Relaxed crystal structures

CaPd4P3 (P4/mmm), relaxed in r2SCAN:
{"group": "P4/mmm", "cell": {"a": 4.115, "c": 7.626}, "sites": [["Ca", "1a", 0, 0, 0], ["Pd", "4i", 0, 0.5, 0.3152], ["P", "1b", 0, 0, 0.5], ["P", "2h", 0.5, 0.5, 0.1425]]}

CaPd4P3 (Pnma), relaxed in r2SCAN:
{"group": "Pnma", "cell": {"a": 12.28, "b": 3.937, "c": 11.394}, "sites": [["Ca", "4c", 0.3392, 0.25, 0.428], ["Pd", "4c", -0.0054, 0.25, 0.2883], ["Pd", "4c", 0.0735, 0.25, 0.5299], ["Pd", "4c", 0.2854, 0.25, 0.1176], ["Pd", "4c", 0.3379, 0.25, 0.7304], ["P", "4c", 0.3727, 0.25, 0.9276], ["P", "4c", 0.1386, 0.25, 0.7295], ["P", "4c", 0.0944, 0.25, 0.1142]]}

Ca6Pd5 (Immm), relaxed in r2SCAN:
{"group": "Immm", "cell": {"a": 4.957, "b": 7.037, "c": 14.824}, "sites": [["Ca", "4g", 0, 0.2485, 0], ["Ca", "8l", 0, 0.2504, 0.3324], ["Pd", "2b", 0, 0.5, 0.5], ["Pd", "4i", 0, 0, 0.1658], ["Pd", "4j", 0.5, 0, 0.3301]]}

Ca6Pd5 (I4/mmm), relaxed in r2SCAN:
{"group": "I4/mmm", "cell": {"a": 3.527, "c": 41.349}, "sites": [["Pd", "2a", 0, 0, 0], ["Pd", "4e", 0, 0, 0.0838], ["Pd", "4e", 0, 0, 0.1685], ["Ca", "4e", 0, 0, 0.4582], ["Ca", "4e", 0, 0, 0.3743], ["Ca", "4e", 0, 0, 0.2911]]}

Ca2Pt8P (P-6m2), relaxed in r2SCAN:
{"group": "P-6m2", "cell": {"a": 5.446, "c": 7.725}, "sites": [["Ca", "1a", 0, 0, 0], ["Ca", "1b", 0, 0, 0.5], ["Pt", "1c", "1/3", "2/3", 0], ["Pt", "1e", "2/3", "1/3", 0], ["Pt", "6n", 0.5051, 0.4949, 0.2892], ["P", "1d", "1/3", "2/3", 0.5]]}
